Relaxed surfaces of Hf8N5 (P-4m2)

Miller indices refer to the conventional cell with roughly a = 4.5 Å, c = 9.2 Å. A slab's termination, or an adsorbate's site, needn't be the most stable one. Unless it was free, the lattice is the bulk crystal's, which may come from another functional.

A (001) slab (16 Hf and 10 N atoms), relaxed in r2SCAN with the first 13 atoms held:
26
Lattice="4.4991 0 0 0 4.4991 0 0 0 31.1582" pbc="T T F"
Hf 0 2.25 12.082
N 2.25 2.25 12.177
Hf 2.25 0 12.272
Hf 2.25 2.25 14.408
Hf 0 0 14.504
N 2.25 0 14.501
Hf 2.25 0 16.654
N 0 0 16.754
N 2.25 2.25 16.754
Hf 0 2.25 16.854
Hf 0 0 19.003
N 0 2.25 19.007
Hf 2.25 2.25 19.1
N 0 0 7.48
N 2.25 2.25 7.505
Hf 2.25 0 7.65
Hf 0 2.25 7.742
N 0 2.25 9.844
Hf 0 0 9.868
Hf 2.25 2.25 9.953
Hf 0 2.25 21.275
N 2.25 2.25 21.301
Hf 2.25 0 21.393
Hf 2.25 2.25 23.457
Hf 0 0 23.563
N 2.25 0 23.787

A (100) slab (24 Hf and 15 N atoms), relaxed in r2SCAN with the first 13 atoms held:
39
Lattice="4.4991 0 0 0 9.1537 0 0 0 26.2477" pbc="T T F"
N 0 0 11.999
Hf 2.25 0.1 11.999
Hf 0 2.249 11.999
N 2.25 2.253 11.999
Hf 2.25 4.482 11.999
Hf 0 6.904 11.999
N 2.25 0 14.249
Hf 2.25 2.346 14.249
N 2.25 4.577 14.249
Hf 0 4.672 14.249
Hf 2.25 6.808 14.249
N 0 6.9 14.249
Hf 0 9.054 14.249
N 2.25 2.233 7.369
N 0 9.116 7.394
Hf 2.25 0.092 7.638
Hf 0 2.162 7.554
Hf 2.25 4.441 7.612
Hf 0 6.9 7.597
Hf 0 4.627 9.709
Hf 2.25 6.804 9.722
Hf 2.25 2.308 9.769
N 2.25 4.561 9.777
N 0 6.905 9.773
Hf 0 9.109 9.752
N 2.25 9.142 9.787
Hf 2.25 0.082 16.498
Hf 0 2.262 16.533
N 2.25 2.272 16.5
Hf 2.25 4.54 16.501
Hf 0 6.882 16.51
N 0 9.141 16.489
Hf 2.25 2.34 18.671
Hf 0 4.751 18.703
Hf 2.25 6.841 18.689
Hf 0 9.05 18.656
N 2.25 0.063 18.86
N 2.25 4.587 18.9
N 0 6.915 18.919

A (201) slab (40 Hf and 25 N atoms), relaxed in r2SCAN with the first 26 atoms held:
65
Lattice="4.4991 0 0 0 18.8522 0 0 0 26.4596" pbc="T T F"
Hf 2.25 3.279 11.291
N 2.25 12.797 11.314
Hf 0 12.889 11.336
Hf 2.25 14.963 11.846
Hf 0 5.631 11.869
N 0 15.053 11.868
N 0 7.816 12.406
Hf 2.25 7.913 12.43
Hf 0 17.144 12.382
N 2.25 17.242 12.406
Hf 0 10 12.943
N 2.25 10.004 12.944
Hf 2.25 0.668 12.966
N 2.25 2.834 13.498
Hf 0 2.926 13.521
Hf 2.25 12.168 13.476
Hf 2.25 5 14.031
N 0 5.09 14.053
Hf 0 14.52 14.054
Hf 0 7.181 14.567
N 2.25 7.279 14.59
N 0 16.705 14.59
Hf 2.25 16.802 14.614
Hf 0 0.037 15.127
N 2.25 0.041 15.128
Hf 2.25 9.557 15.15
Hf 0 6.944 7.559
N 0 8.973 7.963
Hf 2.25 9.017 8.217
N 2.25 11.169 8.471
Hf 2.25 2.002 8.625
Hf 0 11.053 8.63
N 2.25 3.968 9.077
Hf 0 4.033 9.203
Hf 2.25 13.224 9.208
Hf 2.25 6.097 9.637
N 0 6.203 9.618
Hf 0 15.551 9.735
Hf 0 8.317 10.22
N 0 17.72 10.155
N 2.25 8.388 10.267
Hf 2.25 17.782 10.334
Hf 0 1.05 10.613
N 2.25 1.073 10.648
Hf 2.25 10.622 10.808
Hf 2.25 2.239 15.645
N 2.25 11.787 15.735
Hf 0 11.898 15.77
Hf 0 4.447 16.211
N 0 14.046 16.291
Hf 2.25 14.009 16.28
Hf 0 16.139 16.667
N 0 6.703 16.863
Hf 2.25 6.863 16.876
N 2.25 16.184 16.908
Hf 0 8.973 17.196
Hf 2.25 18.424 17.244
N 2.25 8.936 17.396
Hf 2.25 11 17.709
Hf 0 1.804 17.839
N 2.25 1.612 18.012
Hf 2.25 3.806 18.291
N 0 3.855 18.532
Hf 0 5.857 18.835
N 2.25 5.939 18.899
